Relaxed structures: P21212 Pd7Se4(010) on R3m GeTe(11-20)

2 cells of Pd7Se4(010) on 3 of GeTe(11-20), with [100] along [1-100]; the film is strained by +3.5% and +1.1% in the plane and −2.9% along its normal. The learned potential PET-MAD placed the film on the substrate, for up to three pairs of terminations. DFT then relaxed up to 6 Å on each side of the interface, with the rest of the substrate held and the rest of the film rigid, and the same atoms of each slab alone.

The interface (33 Ge, 42 Pd, 24 Se and 33 Te atoms), relaxed in r2SCAN+rVV10:
132
Lattice="-4.0385 6.0019 0 -8.92 -6.0019 0 0 0 50.4" pbc="T T F"
Te -9.135 -3.241 6.977
Te -8.854 2.761 6.977
Te -4.534 2.761 6.977
Ge -8.939 0.068 7.247
Ge -4.619 0.068 7.247
Ge -0.3 0.068 7.247
Ge -6.84 -3.065 8.858
Ge -6.559 2.937 8.858
Ge -2.24 2.937 8.858
Te -11.156 -0.219 9.051
Te -6.836 -0.219 9.051
Te -2.517 -0.219 9.051
Te -9.098 -3.207 11.244
Te -4.778 -3.207 11.244
Te -4.497 2.795 11.244
Ge -8.726 0.078 11.323
Ge -4.406 0.078 11.323
Ge -0.087 0.078 11.323
Ge -6.639 -3.014 13.308
Te -11.106 -0.207 13.308
Te -6.787 -0.207 13.308
Te -2.467 -0.207 13.308
Ge -6.358 2.988 13.308
Ge -2.038 2.988 13.308
Te -9.087 -3.208 15.396
Te -4.768 -3.208 15.396
Ge -8.658 -0.013 15.396
Ge -4.338 -0.013 15.396
Ge -0.019 -0.013 15.396
Te -4.487 2.794 15.396
Ge -6.639 -3.014 17.484
Te -11.106 -0.207 17.484
Te -6.787 -0.207 17.484
Te -2.467 -0.207 17.484
Ge -6.358 2.988 17.484
Ge -2.038 2.988 17.484
Te -9.087 -3.208 19.573
Te -4.768 -3.208 19.573
Ge -8.658 -0.013 19.573
Ge -4.338 -0.013 19.573
Ge -0.019 -0.013 19.573
Te -4.487 2.794 19.573
Ge -6.639 -3.014 21.661
Te -11.106 -0.207 21.661
Te -6.787 -0.207 21.661
Te -2.467 -0.207 21.661
Ge -6.358 2.988 21.661
Ge -2.038 2.988 21.661
Te -9.066 -3.178 23.671
Te -8.733 2.815 23.718
Ge -8.631 -0.004 23.834
Ge -4.285 0.004 23.833
Ge -0.164 0.022 23.813
Te -4.522 2.817 23.76
Te -11.076 -0.121 25.702
Ge -6.542 -2.981 25.836
Te -2.423 -0.122 25.843
Ge -2.167 3.108 25.758
Te -6.729 -0.177 25.934
Ge -6.461 3.085 25.966
Te -8.965 -3.068 27.602
Te -4.37 3.104 27.835
Te -4.891 -3.197 28.048
Ge -12.134 0.342 28.253
Ge -7.781 -0.705 28.476
Ge -3.177 0.811 28.951
Pd -9.83 0.547 29.238
Pd -5.092 5.182 29.259
Pd -5.47 -1.017 29.52
Pd -9.993 -4.093 29.818
Se -3.13 -1.374 30.631
Pd -3.679 2.728 30.617
Se -7.569 -4.318 30.741
Se -10.412 -1.689 30.69
Se -5.887 1.193 30.683
Pd -7.852 -0.385 30.95
Pd -8.017 2.431 31.342
Pd -12.494 -0.479 31.59
Pd -6.45 -2.509 31.901
Pd -2.132 0.495 31.933
Se -8.982 0.794 32.925
Pd -4.781 1.247 32.906
Se -4.547 3.717 32.885
Pd -9.332 -1.685 32.972
Pd -2.871 -1.809 33.328
Pd -7.32 -4.698 33.385
Se -9.741 -4.102 33.417
Se -5.24 -1.123 33.441
Pd -11.711 -1.488 34.343
Pd -7.196 1.524 34.338
Pd -7.289 -1.314 34.806
Pd -2.829 1.687 34.806
Pd -9.056 -5.207 35.64
Se -6.813 -3.691 35.631
Pd -4.596 -2.207 35.64
Se -9.628 -1.226 35.633
Se -2.353 -0.69 35.631
Se -5.168 1.775 35.633
Pd -8.839 0.968 36.475
Pd -4.379 3.969 36.475
Pd -10.638 -3.005 36.969
Pd -6.178 -0.004 36.969
Se -12.32 -0.214 37.832
Se -7.86 2.787 37.832
Pd -7.945 -3.735 37.914
Pd -3.485 -0.734 37.914
Se -7.533 -1.35 38.434
Pd -9.961 -0.709 38.371
Se -3.073 1.651 38.434
Pd -5.501 2.292 38.371
Pd -9.604 2.004 39.306
Pd -5.144 5.005 39.306
Pd -9.934 -4.133 39.764
Pd -5.474 -1.132 39.764
Se -7.594 -4.246 40.638
Se -10.486 -1.775 40.627
Se -3.134 -1.245 40.638
Pd -8.185 -0.252 40.604
Se -6.026 1.226 40.627
Pd -3.725 2.749 40.604
Pd -12.495 -0.495 41.479
Pd -8.035 2.506 41.479
Pd -6.53 -2.383 41.917
Pd -2.07 0.618 41.917
Pd -9.224 -1.8 42.718
Pd -4.764 1.201 42.718
Se -8.949 0.666 42.872
Se -4.489 3.667 42.872
Pd -7.26 -4.729 43.119
Pd -2.8 -1.727 43.119
Se -9.599 -4.088 43.42
Se -5.139 -1.087 43.42

The strained slab of P21212 Pd7Se4(010) alone (42 Pd and 24 Se atoms), relaxed in r2SCAN+rVV10:
66
Lattice="-4.0385 6.0019 0 -8.92 -6.0019 0 0 0 28" pbc="T T F"
Pd -4.181 4.719 7.015
Se -2.491 -1.018 7.349
Pd -1.144 1.338 7.306
Se -5.575 1.207 7.793
Se -7.621 -4.383 7.864
Se -10.392 -2.367 8.073
Pd -3.569 2.5 8.387
Pd -4.625 -0.9 8.591
Pd -7.242 2.837 8.632
Pd -9.923 -0.042 8.67
Pd -12.581 -0.211 9.278
Pd -7.219 0.003 9.37
Pd -6.607 -2.708 9.473
Pd -2.271 0.324 9.51
Se -8.879 1.622 10.126
Pd -9.183 -2.064 10.287
Se -4.494 3.765 10.438
Pd -4.855 1.26 10.571
Se -9.72 -4.367 11.008
Pd -2.827 -1.816 10.978
Se -5.296 -1.162 10.992
Pd -11.211 1.102 11.105
Pd -11.603 -1.585 11.87
Pd -7.248 1.602 11.926
Pd -7.288 -1.361 12.374
Pd -2.828 1.64 12.374
Pd -9.055 -5.254 13.207
Se -6.812 -3.738 13.199
Pd -4.595 -2.253 13.207
Se -9.627 -1.272 13.2
Se -2.352 -0.737 13.199
Se -5.167 1.729 13.2
Pd -8.838 0.921 14.043
Pd -4.379 3.922 14.043
Pd -10.637 -3.052 14.537
Pd -6.177 -0.051 14.537
Se -12.319 -0.261 15.399
Se -7.859 2.74 15.399
Pd -7.944 -3.782 15.481
Pd -3.484 -0.781 15.481
Pd -9.96 -0.755 15.938
Pd -5.5 2.245 15.938
Se -7.532 -1.397 16.001
Se -3.072 1.604 16.001
Pd -9.603 1.958 16.873
Pd -5.143 4.959 16.873
Pd -9.933 -4.18 17.331
Pd -5.473 -1.179 17.331
Se -7.594 -4.293 18.206
Se -10.485 -1.822 18.194
Se -3.134 -1.292 18.206
Pd -8.184 -0.299 18.171
Se -6.025 1.179 18.194
Pd -3.724 2.702 18.171
Pd -12.494 -0.542 19.046
Pd -8.034 2.459 19.046
Pd -6.529 -2.43 19.484
Pd -2.069 0.571 19.484
Pd -9.223 -1.847 20.285
Pd -4.763 1.154 20.285
Se -8.948 0.619 20.439
Se -4.488 3.62 20.439
Pd -7.259 -4.775 20.686
Pd -2.799 -1.774 20.686
Se -9.598 -4.135 20.988
Se -5.138 -1.134 20.988

The interface (33 Ge, 42 Pd, 24 Se and 33 Te atoms), relaxed in r2SCAN+rVV10:
132
Lattice="-4.0385 6.0019 0 -8.92 -6.0019 0 0 0 50.4" pbc="T T F"
Te -9.135 -3.241 6.929
Te -8.854 2.761 6.929
Te -4.534 2.761 6.929
Ge -8.939 0.068 7.198
Ge -4.619 0.068 7.198
Ge -0.3 0.068 7.198
Ge -6.84 -3.065 8.809
Ge -6.559 2.937 8.809
Ge -2.24 2.937 8.809
Te -11.156 -0.219 9.002
Te -6.836 -0.219 9.002
Te -2.517 -0.219 9.002
Te -9.098 -3.207 11.195
Te -4.778 -3.207 11.195
Te -4.497 2.795 11.195
Ge -8.726 0.078 11.274
Ge -4.406 0.078 11.274
Ge -0.087 0.078 11.274
Ge -6.639 -3.014 13.259
Te -11.106 -0.207 13.259
Te -6.787 -0.207 13.259
Te -2.467 -0.207 13.259
Ge -6.358 2.988 13.259
Ge -2.038 2.988 13.259
Te -9.087 -3.208 15.347
Te -4.768 -3.208 15.347
Ge -8.658 -0.013 15.347
Ge -4.338 -0.013 15.347
Ge -0.019 -0.013 15.347
Te -4.487 2.794 15.347
Ge -6.639 -3.014 17.436
Te -11.106 -0.207 17.436
Te -6.787 -0.207 17.436
Te -2.467 -0.207 17.436
Ge -6.358 2.988 17.436
Ge -2.038 2.988 17.436
Te -9.087 -3.208 19.524
Te -4.768 -3.208 19.524
Ge -8.658 -0.013 19.524
Ge -4.338 -0.013 19.524
Ge -0.019 -0.013 19.524
Te -4.487 2.794 19.524
Ge -6.639 -3.014 21.612
Te -11.106 -0.207 21.612
Te -6.787 -0.207 21.612
Te -2.467 -0.207 21.612
Ge -6.358 2.988 21.612
Ge -2.038 2.988 21.612
Te -4.428 2.808 23.611
Te -9.091 -3.203 23.704
Te -4.766 -3.198 23.67
Ge -8.646 0.011 23.731
Ge -4.36 0.036 23.734
Ge -0.095 -0.029 23.772
Te -6.701 -0.144 25.717
Ge -10.925 -2.892 25.805
Ge -6.696 -2.909 25.79
Te -11.122 -0.118 25.807
Ge -6.371 3.025 25.767
Te -2.436 -0.175 25.864
Te -8.656 2.837 27.63
Te -4.291 2.876 27.613
Ge -0.182 0.095 27.699
Te -9.092 -3.105 27.78
Ge -8.213 0.213 28.233
Ge -4.23 0.091 28.497
Se -10.537 -0.178 29.629
Pd -10.839 -2.627 29.769
Se -5.97 2.813 29.803
Pd -6.332 0.313 29.878
Pd -8.845 -5.703 30.149
Pd -4.293 -2.402 30.153
Se -6.776 -2.122 30.245
Se -2.361 0.975 30.207
Pd -8.804 0.696 31.152
Pd -4.215 3.665 31.246
Pd -8.8 -2.127 31.669
Pd -4.363 0.869 31.704
Se -8.383 -4.519 32.449
Pd -6.092 -2.995 32.453
Se -11.119 -2.046 32.535
Se -3.9 -1.482 32.486
Pd -1.672 -0.041 32.457
Se -6.753 0.958 32.527
Pd -10.405 0.175 33.306
Pd -5.938 3.158 33.31
Pd -7.744 -0.843 33.822
Pd -3.255 2.167 33.829
Se -9.442 1.96 34.675
Se -4.982 4.961 34.675
Pd -9.527 -4.563 34.756
Pd -5.067 -1.562 34.756
Pd -11.543 -1.536 35.213
Pd -7.083 1.465 35.213
Se -9.115 -2.178 35.276
Se -4.655 0.823 35.276
Pd -7.14 -4.797 36.154
Pd -2.68 -1.796 36.154
Pd -7.068 -1.991 36.642
Pd -2.608 1.01 36.642
Se -9.188 -5.074 37.47
Se -4.728 -2.073 37.47
Pd -9.757 -1.097 37.481
Se -7.543 0.389 37.475
Pd -5.297 1.904 37.481
Se -3.083 3.39 37.475
Pd -9.553 1.736 38.317
Pd -5.093 4.737 38.317
Pd -8.176 -3.278 38.772
Pd -3.716 -0.277 38.772
Pd -10.841 -2.593 39.653
Se -10.471 -0.091 39.684
Pd -6.381 0.408 39.653
Se -6.011 2.91 39.684
Pd -8.821 -5.568 40.225
Pd -4.361 -2.567 40.225
Se -6.837 -1.951 40.255
Se -2.377 1.05 40.255
Pd -8.651 0.651 41.147
Pd -4.191 3.652 41.147
Pd -8.948 -2.472 41.538
Pd -4.488 0.529 41.538
Pd -6.272 -3.266 42.302
Pd -1.812 -0.265 42.302
Se -8.345 -4.75 42.541
Se -3.885 -1.749 42.541
Se -11.149 -2.168 42.629
Se -6.689 0.833 42.629
Pd -10.348 0.055 43.097
Pd -5.888 3.056 43.097
Pd -7.844 -1.049 43.445
Pd -3.384 1.952 43.445

The strained slab of P21212 Pd7Se4(010) alone (42 Pd and 24 Se atoms), relaxed in r2SCAN+rVV10:
66
Lattice="-4.0385 6.0019 0 -8.92 -6.0019 0 0 0 26.88" pbc="T T F"
Se -10.559 -0.173 6.555
Se -6.099 2.828 6.555
Pd -10.847 -2.587 6.88
Pd -6.387 0.413 6.879
Se -6.72 -2.005 7.107
Se -2.26 0.996 7.108
Pd -8.78 -5.639 7.263
Pd -4.32 -2.639 7.263
Pd -8.825 0.635 8.051
Pd -4.365 3.636 8.051
Pd -8.771 -2.113 8.512
Pd -4.311 0.888 8.512
Se -8.337 -4.456 9.354
Pd -6.149 -2.99 9.39
Se -11.17 -2.058 9.352
Se -3.878 -1.456 9.354
Pd -1.689 0.01 9.391
Se -6.711 0.943 9.352
Pd -10.405 0.145 10.193
Pd -5.945 3.146 10.193
Pd -7.726 -0.831 10.674
Pd -3.266 2.17 10.674
Se -9.434 1.964 11.543
Se -4.974 4.965 11.543
Pd -9.519 -4.559 11.625
Pd -5.059 -1.558 11.625
Se -9.107 -2.174 12.145
Pd -11.535 -1.532 12.082
Se -4.647 0.827 12.145
Pd -7.075 1.469 12.082
Pd -7.132 -4.793 13.023
Pd -2.672 -1.792 13.023
Pd -7.06 -1.987 13.511
Pd -2.6 1.014 13.511
Se -9.181 -5.07 14.338
Se -4.721 -2.069 14.338
Pd -9.749 -1.093 14.349
Se -7.536 0.393 14.344
Pd -5.289 1.908 14.349
Se -3.076 3.394 14.344
Pd -9.545 1.74 15.185
Pd -5.085 4.741 15.185
Pd -8.169 -3.274 15.641
Pd -3.709 -0.273 15.641
Pd -10.833 -2.589 16.521
Pd -6.373 0.412 16.521
Se -10.463 -0.087 16.553
Se -6.003 2.914 16.553
Pd -8.813 -5.564 17.094
Pd -4.353 -2.563 17.094
Se -6.829 -1.947 17.124
Se -2.369 1.054 17.124
Pd -8.643 0.655 18.016
Pd -4.183 3.656 18.016
Pd -8.94 -2.468 18.407
Pd -4.48 0.533 18.407
Pd -6.264 -3.262 19.171
Pd -1.804 -0.261 19.171
Se -8.338 -4.745 19.41
Se -3.878 -1.745 19.41
Se -11.142 -2.164 19.498
Se -6.682 0.837 19.498
Pd -10.34 0.059 19.965
Pd -5.88 3.06 19.965
Pd -7.837 -1.045 20.314
Pd -3.377 1.956 20.314
